Relaxed structures from a DFT study of an O vacancy near the interface of amorphous Al2O3 on amorphous InGaZn4O7

They can include metastable forms and reference structures, such as a clean host or a free molecule. Learned potentials proposed many of the starting structures, and made any amorphous part.

A periodic cell (Al52Ga11In11O154Zn44, charge +2), relaxed in r2SCAN:
272
Lattice="11 0 0 0 11 0 0 0 25.5228" pbc="T T T"
Al 3.652 1.345 0.031
Zn 3.539 4.335 0.062
Zn 0.592 1.334 0.247
O 5.487 3.813 0.18
O 8.611 7.752 0.198
Al 10.707 4.548 0.34
Zn 2.258 6.972 0.416
Zn 5.121 8.631 0.419
Ga 6.667 0.487 0.521
Zn 10.542 7.873 0.53
O 7.053 9.723 0.569
In 7.611 5.819 0.708
O 3.233 8.831 0.806
Zn 8.62 2.322 1.402
O 3 5.572 1.432
O 6.037 7.199 1.447
O 3.934 1.903 1.679
O 10.425 1.57 1.828
O 6.879 1.38 2.108
O 7.757 3.986 2.07
O 10.861 4.455 2.128
O 0.893 7.596 2.102
In 7.763 8.46 2.143
In 5.694 3.2 2.28
Zn 4.467 6.517 2.371
Zn 1.353 5.676 2.571
O 8.704 6.598 2.563
Zn 2.373 8.919 2.649
Zn 10.711 10.906 2.788
Ga 3.042 0.977 3.027
O 9.553 9.366 2.974
O 1.667 10.702 3.01
Zn 0.324 2.78 3.184
O 4.885 4.892 3.323
Zn 10.513 7.703 3.548
In 8.939 4.825 3.646
O 3.809 7.915 3.602
O 6.965 9.614 3.658
Zn 6.329 0.63 3.827
O 2.162 2.459 3.789
O 4.412 10.995 3.754
O 5.453 2.513 4.386
O 1.949 5.496 4.432
Zn 5.24 9.015 4.414
Ga 8.659 10.058 4.615
O 10.201 3.405 4.715
In 3.423 3.877 4.65
O 10.287 0.211 4.782
Zn 5.733 5.819 4.82
O 0.954 8.435 4.83
O 9.944 6.362 5.03
Zn 2.619 7.318 5.058
Zn 1.049 10.393 5.181
O 7.67 0.485 5.35
O 7.554 5.057 5.263
Zn 4.322 0.664 5.608
O 6.37 7.448 5.552
In 0.372 4.887 5.732
O 8.935 8.709 5.844
Zn 9.438 1.606 5.927
Ga 8.146 6.913 5.888
O 2.469 0.366 6.099
O 4.64 4.716 6.07
In 6.448 3.311 6.156
O 4.984 9.837 6.168
O 1.822 3.639 6.64
In 10.798 8.059 6.591
O 3.282 7.773 6.796
Zn 6.594 10.867 6.865
O 5.4 1.543 7.01
Zn 1.492 1.71 6.958
O 8.21 2.542 7.133
Zn 5.356 8.214 7.204
Zn 2.927 9.697 7.282
O 0.589 6.247 7.393
O 0.854 9.599 7.438
O 10.716 1.54 7.594
O 8.705 6.928 7.715
Zn 4.663 5.187 7.94
O 6.237 4.11 8.196
Zn 2.353 6.898 8.201
O 6.644 9.672 8.367
Zn 4.208 1.311 8.512
Zn 9.711 2.946 8.518
Ga 1.934 3.913 8.488
O 5.548 6.83 8.522
Zn 7.007 2.405 8.724
Zn 0.095 10.883 8.666
Zn 7.257 5.731 8.788
Zn 10.22 5.82 8.836
O 2.549 2.225 8.916
O 3.791 10.444 8.871
In 8.29 8.62 9.019
O 3.091 5.189 9.087
O 8.764 4.588 9.304
O 0.339 4.072 9.365
O 9.442 10.257 9.487
O 2.412 7.789 9.843
O 5.673 1.538 9.867
Zn 5.648 10.38 10.009
O 8.58 2.167 10.101
O 10.46 7.232 10.144
O 7.49 7.215 10.348
O 1.029 0.078 10.382
Zn 5.484 7.427 10.363
In 2.782 9.753 10.611
Ga 8.637 0.426 10.673
In 2.1 1.815 10.949
Ga 8.339 3.843 11.008
Ga 1.055 7.438 11
Zn 3.491 5.301 11.066
O 4.735 9.016 11.164
O 7.191 10.485 11.225
Ga 5.405 2.62 11.303
Zn 0.24 4.461 11.299
O 6.565 4.079 11.394
Zn 9.005 7.037 11.505
O 3.731 3.391 11.628
O 3.501 0.496 11.691
O 9.466 5.102 11.852
O 1.571 5.795 11.888
O 4.859 6.357 11.911
Zn 10.907 10.081 11.884
O 0.661 2.745 12.14
O 1.35 8.886 12.073
O 9.614 0.459 12.259
O 9.409 8.686 12.523
Zn 6.362 5.593 12.793
Zn 7.814 9.809 12.847
Zn 4.397 8.271 12.912
O 5.688 1.675 12.967
O 8.464 2.901 13.01
Ga 10.142 2.064 13.098
Al 4.182 0.605 13.297
Zn 4.188 3.46 13.727
Al 1.793 5.985 13.662
Zn 9.119 5.013 13.786
O 7.859 6.527 13.819
O 2.98 7.222 13.854
Ga 6.994 2.477 14.027
O 4.432 10.079 14.045
Zn 1.585 2.603 14.124
Zn 9.822 7.809 14.104
O 3.292 1.782 14.208
O 10.569 3.912 14.285
O 6.099 4.164 14.283
O 2.587 4.49 14.324
O 0.162 1.249 14.387
O 0.303 6.619 14.44
O 5.403 7.77 14.727
O 7.248 9.614 14.652
Al 3.808 7.128 15.347
Al 7.217 7.677 15.263
O 7.375 1.496 15.574
Al 5.03 9.463 15.58
O 9.036 7.919 15.908
Al 7.734 10.762 15.913
Al 10.577 0.928 15.978
Al 10.694 3.787 15.999
O 9.518 10.533 15.971
Al 5.978 4.668 16.054
O 4.587 3.256 16.169
Al 2.948 4.325 16.195
O 4.415 5.676 16.195
Al 0.443 6.623 16.212
O 1.418 3.25 16.312
O 2.124 6.098 16.358
O 6.963 6.265 16.429
O 3.559 8.556 16.437
O 9.71 2.429 16.509
O 10.195 5.382 16.689
O 5.214 10.981 16.65
O 7.527 3.962 16.807
O 6.404 8.767 16.808
O 0.55 8.29 16.906
Al 9.937 9.075 16.901
Al 4.812 1.728 17.049
O 0.735 0.607 17.167
Al 7.924 2.255 17.309
Al 8.474 5.358 17.472
Al 1.614 1.998 17.622
Al 2.2 8.694 17.645
O 7.653 10.987 17.731
Al 3.524 6.105 17.843
O 3.28 1.497 17.938
Al 6.449 7.367 17.998
O 6.174 2.255 18.131
O 3.088 4.437 18.091
Al 6.071 10.183 18.114
O 5.104 6.363 18.604
O 9.568 9.396 18.612
O 7.843 6.53 18.703
O 2.552 7.287 18.657
O 8.985 1.834 18.82
O 2.288 10.021 18.763
O 1.008 2.881 19.009
O 9.193 4.449 18.994
Al 9.012 0.089 19.212
O 5.947 8.732 19.166
Al 3.37 0.319 19.28
Al 10.216 3.032 19.305
O 5.122 0.108 19.406
Al 5.799 2.972 19.691
Al 2.547 4.074 19.765
O 1.156 5.327 20.045
Al 10.014 8.377 20.001
O 6.544 4.54 20.077
O 4.005 2.949 20.183
Al 8.302 5.501 20.169
O 0.741 8.409 20.153
O 10.684 0.27 20.274
Al 5.302 5.769 20.263
Al 1.983 7.023 20.356
Al 1.164 10.132 20.392
O 9.568 6.793 20.49
O 7.806 10.841 20.509
O 3.629 5.464 20.676
Al 5.038 8.534 20.667
O 2.45 0.347 20.788
Al 6.16 0.273 20.958
O 3.311 8.282 21.029
O 10.476 3.069 21.069
O 6.05 2.017 21.157
O 5.891 7.073 21.28
Al 0.503 4.495 21.451
O 9.388 9.068 21.499
Al 10.787 1.413 21.722
O 5.347 9.886 21.704
Al 4.454 2.533 21.895
O 2.11 3.802 21.944
O 8.347 5.515 22.02
O 1.836 6.608 22.154
Al 9.063 7.282 22.174
Al 8.472 10.445 22.182
O 0.909 10.069 22.378
O 9.265 1.095 22.523
Al 3.285 5.292 22.534
Al 2.381 0.267 22.585
O 4.039 1.052 22.734
O 4.745 4.034 22.821
Al 2.99 8.017 22.804
O 1.138 1.601 22.912
O 6.878 0.266 22.957
O 10.741 4.876 22.998
O 7.673 7.852 23.074
O 4.224 6.771 23.203
Al 6.007 7.163 23.168
O 10.466 7.516 23.273
O 7.553 3.338 23.415
Al 8.917 4.584 23.377
Al 5.096 10.487 23.42
Al 7.926 1.619 23.547
Al 10.691 9.289 23.491
O 3.262 9.804 23.502
Al 1.668 3.229 23.736
Al 0.814 6.35 23.692
O 9.024 9.905 23.844
Al 6.047 4.165 24.054
O 2.27 5.03 24.069
O 5.773 8.821 24.124
O 6.565 5.817 24.267
O 1.942 7.843 24.257
Al 7.761 8.863 24.567
O 3.075 2.698 24.67
O 5.074 0.382 25.086
O 0.429 3.136 25.08
Al 2.153 9.561 25.058
O 9.082 4.695 25.154
O 0.334 9.523 25.174
O 8.048 1.433 25.27
O 0.359 6.127 25.449
O 2.203 0.32 25.496

A periodic cell (Al52Ga11In11O154Zn44, charge +2), relaxed in r2SCAN:
272
Lattice="11 0 0 0 11 0 0 0 25.5228" pbc="T T T"
O 2.201 0.309 0.008
Al 3.648 1.332 0.06
Zn 3.558 4.346 0.091
O 5.502 3.829 0.192
O 8.596 7.75 0.205
Zn 0.581 1.312 0.263
Al 10.7 4.549 0.36
Zn 2.266 6.952 0.397
Zn 5.113 8.633 0.41
Ga 6.658 0.487 0.525
Zn 10.533 7.881 0.52
O 7.031 9.719 0.58
In 7.592 5.814 0.706
O 3.226 8.822 0.806
Zn 8.615 2.321 1.414
O 6.029 7.197 1.45
O 2.995 5.579 1.458
O 3.945 1.888 1.706
O 10.416 1.567 1.848
O 6.874 1.378 2.115
O 7.752 3.986 2.083
O 0.879 7.603 2.1
O 10.85 4.464 2.15
In 7.752 8.459 2.15
In 5.691 3.198 2.293
Zn 4.464 6.524 2.385
Zn 1.344 5.693 2.582
O 8.705 6.604 2.579
Zn 2.36 8.912 2.645
Zn 10.703 10.906 2.808
Ga 3.037 0.971 3.048
O 9.54 9.367 2.99
O 1.663 10.698 3.027
Zn 0.324 2.785 3.191
O 4.88 4.892 3.336
Zn 10.496 7.695 3.538
O 3.797 7.916 3.618
In 8.936 4.826 3.652
O 6.958 9.605 3.675
Zn 6.329 0.622 3.827
O 2.158 2.459 3.804
O 4.412 10.987 3.77
O 5.439 2.509 4.402
O 1.935 5.498 4.446
Zn 5.224 9.024 4.417
Ga 8.656 10.049 4.633
O 10.194 3.403 4.728
In 3.413 3.886 4.662
O 10.28 0.206 4.8
Zn 5.726 5.818 4.832
O 0.946 8.422 4.823
O 9.938 6.362 5.052
Zn 2.611 7.315 5.073
Zn 1.042 10.382 5.189
O 7.668 0.489 5.35
O 7.549 5.056 5.271
Zn 4.328 0.681 5.613
O 6.365 7.445 5.562
In 0.362 4.887 5.755
Zn 9.427 1.641 5.901
Ga 8.137 6.903 5.906
O 8.922 8.705 5.877
O 2.469 0.374 6.091
O 4.634 4.717 6.09
In 6.44 3.316 6.165
O 4.971 9.83 6.186
In 10.796 8.031 6.581
O 1.824 3.667 6.659
O 3.264 7.761 6.823
Zn 6.596 10.864 6.86
O 5.412 1.54 7.02
Zn 1.515 1.738 6.953
O 8.205 2.556 7.139
Zn 5.349 8.194 7.198
Zn 2.947 9.705 7.242
O 0.572 6.242 7.433
O 0.853 9.589 7.399
O 10.71 1.578 7.565
O 8.697 6.89 7.736
Zn 4.644 5.186 7.97
O 6.222 4.11 8.212
Zn 2.345 6.888 8.238
O 6.688 9.685 8.368
Zn 4.226 1.321 8.521
Zn 9.705 2.967 8.526
Ga 1.943 3.927 8.516
O 5.562 6.825 8.52
Zn 0.063 10.913 8.535
Zn 6.996 2.422 8.739
Zn 7.267 5.69 8.813
O 3.814 10.437 8.846
O 2.536 2.201 8.856
Zn 10.223 5.809 8.912
In 8.265 8.557 9.034
O 3.087 5.201 9.141
O 0.355 4.068 9.411
O 8.767 4.56 9.369
O 9.48 10.188 9.541
O 5.681 1.52 9.887
O 2.345 7.776 9.897
Zn 5.608 10.329 9.979
O 8.57 2.144 10.083
O 1.062 0.029 10.24
O 10.456 7.212 10.235
O 7.484 7.165 10.374
Zn 5.481 7.339 10.381
In 2.771 9.726 10.547
Ga 8.493 0.41 10.603
In 2.126 1.779 10.898
Ga 8.37 3.797 11.099
Ga 1.075 7.288 11.086
O 4.681 8.941 11.113
Zn 3.445 5.207 11.236
O 7.12 10.427 11.212
Ga 5.377 2.598 11.332
Zn 10.704 9.935 11.254
Zn 0.271 4.417 11.376
O 3.667 3.28 11.511
O 6.583 4.014 11.463
Zn 8.94 6.993 11.617
O 3.472 0.413 11.676
O 9.497 5.074 11.887
O 4.865 6.303 11.951
O 9.555 0.306 12.145
O 0.629 2.629 12.074
O 1.579 5.736 12.054
O 1.177 8.872 12.09
O 9.367 8.692 12.463
Zn 6.385 5.531 12.84
Zn 4.307 8.178 12.833
Zn 7.918 9.878 12.85
Ga 10.161 1.829 12.943
O 5.662 1.683 13.032
O 8.572 2.784 12.969
Al 4.146 0.531 13.281
Zn 10.914 8.498 13.515
Zn 9.506 5.387 13.83
O 7.876 6.459 13.786
O 2.942 7.184 13.921
Ga 7.092 2.495 14.011
Zn 4.313 3.241 14.022
Al 1.712 5.84 13.996
O 4.418 9.98 13.99
Zn 1.585 2.631 14.065
O 3.224 1.634 14.227
O 6.171 4.126 14.336
O 10.978 4.225 14.28
O 2.751 4.359 14.285
O 0.111 6.814 14.259
O 0.127 1.275 14.366
O 7.191 9.936 14.615
O 5.583 7.801 14.666
Al 7.436 7.462 15.248
Al 4.013 7.192 15.26
Al 5.53 9.57 15.281
O 7.442 1.603 15.616
O 9.531 10.57 15.945
Al 10.57 1.008 15.979
Al 10.832 3.891 15.985
O 1.636 5.839 15.971
O 9.109 7.848 15.974
Al 7.787 10.898 15.956
Al 5.945 4.629 16.091
O 4.338 5.666 16.101
Al 0.061 6.753 16.055
O 4.608 3.223 16.189
Al 2.858 4.378 16.174
O 1.475 3.154 16.301
O 6.916 6.229 16.441
O 9.763 2.554 16.452
O 10.03 5.383 16.624
O 5.316 10.976 16.552
O 3.507 8.057 16.705
O 6.525 8.783 16.768
O 7.459 3.971 16.912
O 0.509 8.325 16.855
Al 9.9 9.114 16.904
Al 4.843 1.687 17.055
O 0.676 0.597 17.195
Al 7.946 2.311 17.34
Al 8.444 5.325 17.517
Al 1.632 1.945 17.607
Al 3.583 6.329 17.743
Al 2.091 8.576 17.703
O 7.68 0.019 17.756
O 3.294 1.43 17.912
O 3.051 4.632 17.988
Al 6.476 7.388 17.976
Al 6.096 10.163 18.058
O 6.175 2.224 18.163
O 5.111 6.406 18.595
O 9.564 9.421 18.625
O 7.827 6.519 18.708
O 2.358 7.145 18.679
O 2.266 9.956 18.749
O 9.053 1.853 18.781
O 1.063 2.912 18.965
O 9.206 4.454 19.032
O 5.967 8.738 19.14
Al 9.029 0.116 19.22
Al 3.358 0.245 19.248
O 5.111 0.069 19.347
Al 10.27 3.057 19.301
Al 2.534 4.149 19.619
Al 5.764 2.997 19.683
Al 9.988 8.404 20.017
O 3.962 3.017 20.113
O 6.521 4.556 20.083
O 1.124 5.261 20.11
Al 8.29 5.508 20.188
O 0.714 8.393 20.188
O 10.686 0.259 20.281
Al 5.272 5.787 20.251
Al 1.944 6.968 20.391
Al 1.153 10.109 20.403
O 9.514 6.831 20.493
O 7.804 10.882 20.512
Al 5.038 8.545 20.646
O 3.597 5.485 20.676
O 2.452 0.322 20.768
Al 6.135 0.289 20.904
O 3.304 8.273 21.013
O 5.957 2.018 21.135
O 10.526 3.012 21.065
O 5.881 7.085 21.272
Al 0.558 4.394 21.512
O 9.385 9.093 21.529
Al 10.79 1.37 21.748
O 5.335 9.911 21.679
Al 4.346 2.571 21.859
O 8.361 5.506 22.035
O 2.166 3.753 22.053
O 1.833 6.594 22.179
Al 9.052 7.281 22.185
Al 8.44 10.459 22.195
O 0.894 10.078 22.373
O 9.257 1.094 22.54
Al 2.375 0.265 22.579
Al 3.286 5.286 22.558
O 4.002 1.078 22.73
O 4.741 4.041 22.816
Al 2.988 8.019 22.798
O 6.861 0.281 22.965
O 1.13 1.582 22.953
O 10.755 4.837 23.022
O 7.663 7.851 23.077
O 4.22 6.778 23.206
Al 5.998 7.167 23.162
O 10.458 7.508 23.278
O 7.551 3.337 23.42
Al 8.924 4.572 23.39
Al 5.09 10.514 23.404
Al 10.663 9.292 23.476
O 3.254 9.811 23.495
Al 7.917 1.62 23.562
Al 0.807 6.345 23.704
Al 1.682 3.219 23.799
O 8.998 9.909 23.859
Al 6.04 4.162 24.046
O 2.282 5.05 24.121
O 5.765 8.834 24.113
O 6.554 5.818 24.262
O 1.935 7.85 24.256
Al 7.742 8.862 24.572
O 3.085 2.701 24.725
O 5.068 0.387 25.085
O 0.432 3.13 25.124
Al 2.143 9.558 25.057
O 9.076 4.69 25.168
O 0.32 9.53 25.159
O 8.043 1.434 25.283
O 0.345 6.13 25.459

A periodic cell (Al52Ga11In11O154Zn44, charge +2), relaxed in r2SCAN:
272
Lattice="11 0 0 0 11 0 0 0 25.5228" pbc="T T T"
Zn 3.486 4.354 0.036
Zn 0.568 1.389 0.186
O 5.427 3.805 0.16
O 8.588 7.782 0.208
Al 10.664 4.595 0.334
Zn 2.249 6.936 0.32
Zn 5.092 8.645 0.405
Ga 6.63 0.515 0.498
Zn 10.528 7.883 0.547
O 7.028 9.752 0.564
In 7.58 5.855 0.694
O 3.196 8.825 0.783
Zn 8.602 2.339 1.392
O 2.977 5.597 1.424
O 6.01 7.227 1.462
O 3.89 1.909 1.649
O 10.427 1.603 1.811
O 6.851 1.394 2.098
O 7.751 4.013 2.059
O 10.849 4.484 2.129
O 0.861 7.595 2.142
In 7.752 8.482 2.131
In 5.682 3.218 2.251
Zn 4.442 6.531 2.378
Zn 1.354 5.701 2.599
O 8.688 6.624 2.598
Zn 2.364 8.885 2.616
Zn 10.691 10.921 2.715
Ga 3.042 0.983 3.006
O 9.556 9.382 2.955
O 1.664 10.692 2.994
Zn 0.334 2.799 3.182
O 4.87 4.902 3.323
In 8.961 4.832 3.642
Zn 10.502 7.719 3.591
O 3.783 7.915 3.641
O 6.958 9.634 3.647
O 4.388 0.012 3.79
Zn 6.309 0.655 3.829
O 2.164 2.437 3.828
O 5.483 2.536 4.363
Zn 5.263 8.988 4.399
O 1.958 5.482 4.476
Ga 8.668 10.069 4.587
O 10.229 3.41 4.733
In 3.445 3.865 4.659
O 10.307 0.222 4.752
Zn 5.767 5.78 4.819
O 0.964 8.437 4.91
Zn 1.088 10.4 5.021
O 9.981 6.35 5.065
Zn 2.631 7.311 5.133
O 7.679 0.486 5.335
O 7.587 5.042 5.282
O 6.394 7.424 5.53
Zn 4.272 0.559 5.66
In 0.394 4.873 5.801
O 8.97 8.707 5.791
Zn 9.462 1.586 5.902
Ga 8.178 6.925 5.875
In 6.47 3.273 6.148
O 4.669 4.684 6.095
O 2.416 0.23 6.172
O 5.024 9.776 6.174
O 1.823 3.583 6.71
In 10.793 8.025 6.651
Zn 6.623 10.824 6.843
O 3.277 7.696 6.916
O 5.389 1.495 6.992
Zn 1.513 1.656 7
O 8.252 2.498 7.123
Zn 5.347 8.152 7.179
Zn 2.857 9.611 7.359
O 0.614 6.216 7.501
O 10.745 1.406 7.653
O 8.795 6.977 7.712
O 0.89 9.349 7.757
Zn 4.707 5.144 7.979
O 6.303 4.064 8.206
Zn 2.319 6.92 8.396
O 6.756 9.683 8.383
Zn 4.25 1.226 8.535
Zn 9.806 2.882 8.488
O 5.671 6.782 8.473
Ga 2.015 3.849 8.555
Zn 7.05 2.325 8.693
Zn 7.387 5.685 8.66
Zn 0.14 10.798 8.758
O 3.873 10.332 8.89
O 2.576 2.118 8.955
Zn 10.424 5.828 9.08
In 8.327 8.569 9.078
O 8.911 4.566 9.181
O 3.148 5.156 9.152
O 0.448 4.008 9.478
O 9.544 10.12 9.707
O 5.747 1.452 9.84
Zn 5.702 10.27 10.002
O 8.662 2.075 10.068
O 2.442 7.695 10.139
Zn 5.61 7.287 10.326
O 7.619 7.077 10.353
O 10.65 7.158 10.529
O 1.167 10.873 10.482
Ga 8.602 0.356 10.748
In 2.961 9.643 10.672
Ga 8.47 3.795 10.834
In 2.202 1.696 11.018
Zn 3.487 5.134 11.195
O 4.864 8.82 11.227
Ga 5.486 2.452 11.335
O 7.13 10.488 11.304
O 6.755 3.816 11.435
Zn 0.428 4.368 11.435
Ga 1.232 7.352 11.453
O 3.805 3.223 11.593
O 3.705 0.394 11.653
Zn 9.021 6.891 11.674
Zn 10.852 9.906 11.691
O 9.585 4.885 11.799
O 5.053 6.072 11.809
O 9.687 0.366 12.231
O 0.732 2.593 12.193
O 1.69 5.679 12.161
O 9.248 8.727 12.492
O 1.496 8.943 12.572
Zn 6.54 5.306 12.736
Zn 4.707 7.682 12.898
Zn 7.493 9.6 12.943
O 5.749 1.637 13.094
Ga 10.222 1.846 13.075
Al 4.23 0.502 13.313
O 8.698 2.871 13.372
O 8.109 6.21 13.66
Zn 4.312 3.274 13.819
Zn 9.416 4.755 13.776
O 3.087 7.182 13.852
Zn 10.051 8.183 14.038
O 4.118 9.866 14.04
O 3.258 1.63 14.139
Al 1.834 5.829 14.064
O 6.236 8.186 14.076
Ga 7.09 2.48 14.158
Zn 1.636 2.642 14.214
Al 2.531 8.788 14.236
O 6.172 4.139 14.321
O 0.193 4.414 14.345
O 2.869 4.394 14.336
O 0.512 7.157 14.484
O 0.092 1.432 14.582
O 6.947 10.508 14.601
Al 7.489 7.296 14.952
Al 5.503 9.591 15.204
O 8.865 8.232 15.656
O 7.569 1.834 15.852
O 2.42 9.022 15.931
Al 7.692 0.101 16.042
Al 0.216 4.208 16.122
Al 5.882 4.756 16.054
O 9.448 10.796 16.088
Al 10.514 1.236 16.199
O 4.659 3.223 16.16
Al 3.1 4.312 16.201
O 1.593 5.622 16.172
O 4.346 5.709 16.2
Al 0.306 6.813 16.213
O 1.715 3.109 16.278
O 6.927 6.352 16.299
O 5.24 0.113 16.526
O 10.022 5.633 16.565
O 5.94 8.758 16.726
O 10.166 2.933 16.855
Al 9.699 9.232 16.907
O 7.362 4.136 16.959
Al 4.793 1.74 17.091
O 0.189 8.309 17.111
O 0.645 0.659 17.323
Al 7.726 2.524 17.529
Al 8.479 5.42 17.464
Al 1.664 1.99 17.642
Al 1.88 8.866 17.555
Al 3.624 6.212 17.743
O 7.51 10.863 17.794
Al 6.402 7.432 17.89
O 3.295 1.482 17.988
Al 5.889 10.145 18.009
O 3.133 4.561 18.078
O 6.088 2.287 18.259
O 2.488 7.375 18.389
O 5.111 6.459 18.615
O 7.803 6.6 18.624
O 9.418 9.441 18.641
O 8.916 1.832 18.701
O 2.174 10.057 18.791
O 9.14 4.49 18.942
O 1.098 2.984 18.973
Al 10.246 3.07 18.998
O 6.008 8.763 19.145
Al 8.877 0.103 19.196
Al 3.292 0.3 19.307
O 5.029 0.058 19.374
Al 2.515 4.149 19.692
Al 5.686 3.051 19.777
O 1.13 5.409 19.967
Al 9.946 8.403 19.97
O 6.497 4.595 20.09
Al 8.251 5.538 20.131
O 0.682 8.438 20.11
O 3.922 3.013 20.208
Al 1.966 7.084 20.235
O 10.598 0.297 20.27
Al 5.271 5.847 20.256
Al 1.075 10.173 20.393
O 9.51 6.816 20.462
O 7.746 10.938 20.542
O 3.594 5.533 20.639
Al 5.047 8.583 20.616
O 2.383 0.374 20.809
Al 6.079 0.299 20.895
O 10.427 3.111 20.861
O 3.3 8.305 20.923
O 5.926 2.026 21.19
Al 0.432 4.519 21.331
O 5.877 7.131 21.281
O 9.299 9.089 21.471
Al 10.69 1.516 21.633
O 5.3 9.929 21.692
Al 4.326 2.565 21.922
O 2.043 3.867 21.912
O 8.291 5.55 21.998
O 1.794 6.676 22.084
Al 8.999 7.318 22.148
Al 8.434 10.504 22.18
O 0.864 10.063 22.384
O 9.209 1.173 22.511
Al 3.219 5.351 22.484
Al 2.288 0.302 22.598
Al 2.935 8.063 22.724
O 3.937 1.093 22.785
O 4.67 4.073 22.822
O 1.037 1.66 22.861
O 10.703 4.868 22.925
O 6.836 0.287 23.004
O 7.636 7.86 23.103
O 4.17 6.824 23.159
Al 5.955 7.207 23.165
O 10.41 7.532 23.243
Al 8.88 4.616 23.344
O 7.498 3.385 23.411
Al 5.055 10.518 23.411
Al 7.868 1.663 23.544
Al 10.653 9.296 23.498
O 3.223 9.817 23.469
Al 0.768 6.382 23.628
Al 1.571 3.298 23.683
O 9 9.937 23.833
Al 5.987 4.202 24.038
O 2.216 5.091 24.036
O 5.732 8.856 24.119
O 1.897 7.868 24.208
O 6.476 5.857 24.288
Al 7.734 8.898 24.562
O 2.959 2.741 24.665
Al 2.121 9.561 25.025
O 5.026 0.405 25.086
O 0.353 3.187 25.052
O 9.048 4.757 25.125
O 0.3 9.52 25.186
O 8.015 1.475 25.267
O 2.156 0.336 25.433
O 0.329 6.161 25.418
Al 3.599 1.379 25.503
